Relaxed crystal structures

La2Ni2Se5 (P4/mmm), relaxed in r2SCAN+rVV10:
{"group": "P4/mmm", "cell": {"a": 6.58, "c": 4.427}, "sites": [["La", "2e", 0, 0.5, 0.5], ["Ni", "2g", 0, 0, 0.2542], ["Se", "1d", 0.5, 0.5, 0.5], ["Se", "4j", 0.2324, 0.2324, 0]]}

La2Ni2Se5 (P42/m), relaxed in r2SCAN+rVV10:
{"group": "P4_2/m", "cell": {"a": 8.037, "c": 6.701}, "sites": [["La", "4j", 0.2755, 0.1112, 0], ["Ni", "4j", 0.3374, 0.5863, 0], ["Se", "8k", 0.2185, 0.4161, 0.2548], ["Se", "2e", 0, 0, 0.25]]}

La2Ni2Se5 (Cmc21), relaxed in r2SCAN+rVV10:
{"group": "Cmc2_1", "cell": {"a": 4.139, "b": 17.33, "c": 11.435}, "sites": [["La", "4a", 0, 0.1285, 0.214], ["La", "4a", 0, 0.8836, 0.3208], ["Ni", "4a", 0, 0.7977, 0.0016], ["Ni", "4a", 0, 0.4345, 0.0675], ["Se", "4a", 0, 0.3071, 0.1528], ["Se", "4a", 0, 0.2895, 0.8605], ["Se", "4a", 0, 0.9496, 0.9821], ["Se", "4a", 0, 0.6522, 0.0147], ["Se", "4a", 0, 0.502, 0.2473]]}

La2Ni2Se5 (Pbam), relaxed in r2SCAN+rVV10:
{"group": "Pbam", "cell": {"a": 12.293, "b": 8.424, "c": 3.969}, "sites": [["La", "4h", 0.3259, 0.0558, 0.5], ["Ni", "4h", 0.085, 0.9229, 0.5], ["Se", "4g", 0.1908, 0.845, 0], ["Se", "4h", 0.0832, 0.1975, 0.5], ["Se", "2c", 0, 0.5, 0]]}

La2Ni2Se5 (C2), relaxed in r2SCAN+rVV10:
{"group": "C2", "cell": {"a": 6.002, "b": 5.984, "c": 21.564, "beta": 90.66}, "sites": [["La", "4c", 0.2401, 0, 0.1979], ["La", "4c", 0.2462, 0.4982, 0.4107], ["Ni", "4c", 0.0173, 0.7505, 0.9055], ["Ni", "4c", 0.1137, 0.3811, 0.0484], ["Se", "4c", 0.0078, 0.7487, 0.6986], ["Se", "4c", 0.0087, 0.2477, 0.6986], ["Se", "4c", 0.2342, 0.4984, 0.1499], ["Se", "4c", 0.2345, 0.9993, 0.0476], ["Se", "4c", 0.2478, 0.9982, 0.4459]]}

La2Ni2Se5 (C2), relaxed in r2SCAN+rVV10:
{"group": "C2", "cell": {"a": 5.973, "b": 5.997, "c": 65.791, "beta": 93.51}, "sites": [["Se", "2a", 0, 0.25, 0], ["Se", "2a", 0, 0.75, 0], ["La", "4c", 0.7744, 0, 0.0361], ["La", "4c", 0.8626, -0.0001, 0.167], ["La", "4c", 0.9501, -0.0006, 0.2965], ["Se", "4c", 0.2823, 0, 0.0479], ["Se", "4c", 0.3706, 0, 0.1789], ["Se", "4c", 0.4583, 0, 0.3095], ["Se", "4c", 0.8061, 0, 0.0833], ["Se", "4c", 0.8945, -0.0001, 0.2144], ["Se", "4c", 0.9776, 0.007, 0.3482], ["La", "4c", 0.314, 0, 0.0949], ["La", "4c", 0.4022, -0.0001, 0.2259], ["La", "4c", 0.4741, 0.0172, 0.355], ["Se", "4c", 0.0883, 0.25, 0.1311], ["Se", "4c", 0.0883, 0.75, 0.1311], ["Se", "4c", 0.1767, 0.2497, 0.262], ["Se", "4c", 0.1769, 0.7496, 0.262], ["Se", "4c", 0.1904, 0.292, 0.3907], ["Ni", "4c", 0.0605, 0.9262, 0.3879], ["Ni", "4c", 0.4535, 0.0502, 0.4046], ["Se", "4c", 0.2129, 0.8022, 0.421], ["Ni", "4c", 0.338, 0.4296, 0.4214], ["Se", "4c", 0.2173, 0.3036, 0.4525], ["Ni", "4c", 0.0994, 0.9291, 0.4527], ["Ni", "4c", 0.4834, 0.0581, 0.4684], ["Se", "4c", 0.2491, 0.8044, 0.4846], ["Ni", "4c", 0.3688, 0.4299, 0.484]]}

La2Ni2Se5 (Cmc21), relaxed in r2SCAN+rVV10:
{"group": "Cmc2_1", "cell": {"a": 4.047, "b": 17.403, "c": 11.378}, "sites": [["La", "4a", 0, 0.1122, 0], ["La", "4a", 0, 0.1237, 0.6137], ["Ni", "4a", 0, 0.2031, 0.3016], ["Ni", "4a", 0, 0.4054, 0.828], ["Se", "4a", 0, 0.0354, 0.2517], ["Se", "4a", 0, 0.2918, 0.9533], ["Se", "4a", 0, 0.3031, 0.6596], ["Se", "4a", 0, 0.3458, 0.3064], ["Se", "4a", 0, 0.484, 0.0077]]}

La2Ni2Se5 (Pnma), relaxed in r2SCAN+rVV10:
{"group": "Pnma", "cell": {"a": 17.189, "b": 4.053, "c": 11.302}, "sites": [["La", "4c", 0.1006, 0.25, 0.3459], ["La", "4c", 0.1245, 0.25, 0.9644], ["Ni", "4c", 0.201, 0.25, 0.6559], ["Ni", "4c", 0.0976, 0.75, 0.6879], ["Se", "4c", 0.036, 0.25, 0.6048], ["Se", "4c", 0.2123, 0.75, 0.8078], ["Se", "4c", 0.1914, 0.75, 0.5112], ["Se", "4c", 0.1578, 0.75, 0.1598], ["Se", "4c", 0.0145, 0.75, 0.8646]]}

La2Ni2Se5 (C2), relaxed in r2SCAN+rVV10:
{"group": "C2", "cell": {"a": 5.948, "b": 5.964, "c": 89.377, "beta": 90.31}, "sites": [["Se", "4c", 0.24, 0.0061, 0.0113], ["Ni", "4c", 0.1211, 0.3818, 0.0118], ["Ni", "4c", -0.0041, 0.7533, 0.0233], ["Se", "4c", 0.2516, 0.5061, 0.0353], ["Ni", "4c", 0.8707, 0.3821, 0.0348], ["Se", "4c", 0.2319, 0.0072, 0.0578], ["Ni", "4c", 0.1125, 0.3834, 0.0584], ["Ni", "4c", -0.0119, 0.7546, 0.0698], ["Se", "4c", 0.242, 0.5062, 0.0819], ["Ni", "4c", 0.8619, 0.3834, 0.0814], ["Se", "4c", 0.2166, 0, 0.1045], ["Ni", "4c", 0.0976, 0.3796, 0.105], ["Ni", "4c", -0.0322, 0.7488, 0.116], ["Se", "4c", 0.2194, 0.4983, 0.1294], ["La", "4c", 0.2246, -0.0004, 0.1411], ["Se", "4c", -0.0263, 0.2474, 0.1661], ["Se", "4c", -0.0255, 0.7484, 0.1661], ["La", "4c", 0.2263, 0.4979, 0.1927], ["Se", "4c", 0.2271, -0.002, 0.2013], ["Se", "4c", 0.2292, 0.498, 0.2272], ["La", "4c", 0.2299, -0.002, 0.2361], ["Se", "4c", -0.0182, 0.248, 0.2606], ["La", "4c", 0.2337, 0.498, 0.2853], ["Se", "4c", 0.2344, -0.002, 0.2939], ["Se", "4c", 0.2364, 0.498, 0.3198], ["La", "4c", 0.2371, -0.002, 0.3287], ["Se", "4c", -0.0109, 0.248, 0.3552], ["Se", "4c", -0.0109, 0.748, 0.3551], ["La", "4c", 0.2411, 0.498, 0.3817], ["Se", "4c", 0.2418, -0.002, 0.3904], ["Se", "4c", 0.2437, 0.498, 0.4164], ["La", "4c", 0.2444, -0.002, 0.4251], ["Se", "4c", -0.0036, 0.2479, 0.4517], ["Se", "4c", -0.0036, 0.748, 0.4517], ["La", "4c", 0.2484, 0.4979, 0.4783], ["Se", "4c", 0.2491, -0.0021, 0.487]]}

La2Ni2Se5 (P21/m), relaxed in r2SCAN+rVV10:
{"group": "P2_1/m", "cell": {"a": 8.94, "b": 4.028, "c": 11.293, "beta": 103.2}, "sites": [["La", "2e", 0.2096, 0.25, 0.3883], ["La", "2e", 0.2379, 0.25, 0.0097], ["Ni", "2e", 0.4, 0.25, 0.7242], ["Ni", "2e", 0.1894, 0.75, 0.7174], ["Se", "2e", 0.0671, 0.25, 0.6142], ["Se", "2e", 0.4105, 0.75, 0.8809], ["Se", "2e", 0.389, 0.75, 0.5805], ["Se", "2e", 0.3202, 0.75, 0.2228], ["Se", "2e", 0.0235, 0.75, 0.8648]]}

La2Ni2Se5 (P21/m), relaxed in r2SCAN+rVV10:
{"group": "P2_1/m", "cell": {"a": 8.707, "b": 4.055, "c": 11.359, "beta": 79.99}, "sites": [["La", "2e", 0.2026, 0.25, 0.3069], ["La", "2e", 0.266, 0.25, 0.9304], ["Ni", "2e", 0.3669, 0.25, 0.5983], ["Ni", "2e", 0.1803, 0.75, 0.6684], ["Se", "2e", 0.0624, 0.25, 0.5978], ["Se", "2e", 0.4195, 0.75, 0.7416], ["Se", "2e", 0.3545, 0.75, 0.4616], ["Se", "2e", 0.3451, 0.75, 0.1133], ["Se", "2e", 0.032, 0.75, 0.8691]]}

La2Ni2Se5 (Pnma), relaxed in r2SCAN+rVV10:
{"group": "Pnma", "cell": {"a": 11.538, "b": 4.061, "c": 17.011}, "sites": [["La", "4c", 0.7689, 0.25, 0.1452], ["La", "4c", 0.4004, 0.25, 0.1107], ["Ni", "4c", 0.0817, 0.25, 0.0687], ["Ni", "4c", 0.1236, 0.75, 0.1661], ["Se", "4c", 0.0563, 0.25, 0.2305], ["Se", "4c", 0.2272, 0.75, 0.0411], ["Se", "4c", 0.9438, 0.75, 0.0746], ["Se", "4c", 0.5901, 0.75, 0.0787], ["Se", "4c", 0.3117, 0.75, 0.2291]]}

La2Ni2Se5 (Pnma), no spin, relaxed in r2SCAN+rVV10:
{"group": "Pnma", "cell": {"a": 16.582, "b": 4.191, "c": 11.251}, "sites": [["La", "4c", 0.1024, 0.25, 0.3407], ["La", "4c", 0.1251, 0.25, 0.9665], ["Ni", "4c", 0.1885, 0.25, 0.6342], ["Ni", "4c", 0.1046, 0.75, 0.6905], ["Se", "4c", 0.0464, 0.25, 0.6066], ["Se", "4c", 0.2137, 0.75, 0.8262], ["Se", "4c", 0.1886, 0.75, 0.5219], ["Se", "4c", 0.1654, 0.75, 0.1602], ["Se", "4c", 0.0153, 0.75, 0.8599]]}

La2Ni2Se5 (P21/c), relaxed in r2SCAN+rVV10:
{"group": "P2_1/c", "cell": {"a": 4.197, "b": 16.6, "c": 11.395, "beta": 92.28}, "sites": [["La", "4e", 0.2336, 0.1065, 0.3917], ["La", "4e", 0.2612, 0.1479, 0.7624], ["Ni", "4e", 0.203, 0.6533, 0.3869], ["Ni", "4e", 0.2897, 0.0746, 0.0549], ["Se", "4e", 0.2186, 0.5723, 0.5603], ["Se", "4e", 0.2398, 0.7251, 0.2063], ["Se", "4e", 0.2451, 0.5842, 0.9157], ["Se", "4e", 0.2627, 0.2225, 0.0443], ["Se", "4e", 0.3077, 0.5377, 0.27]]}
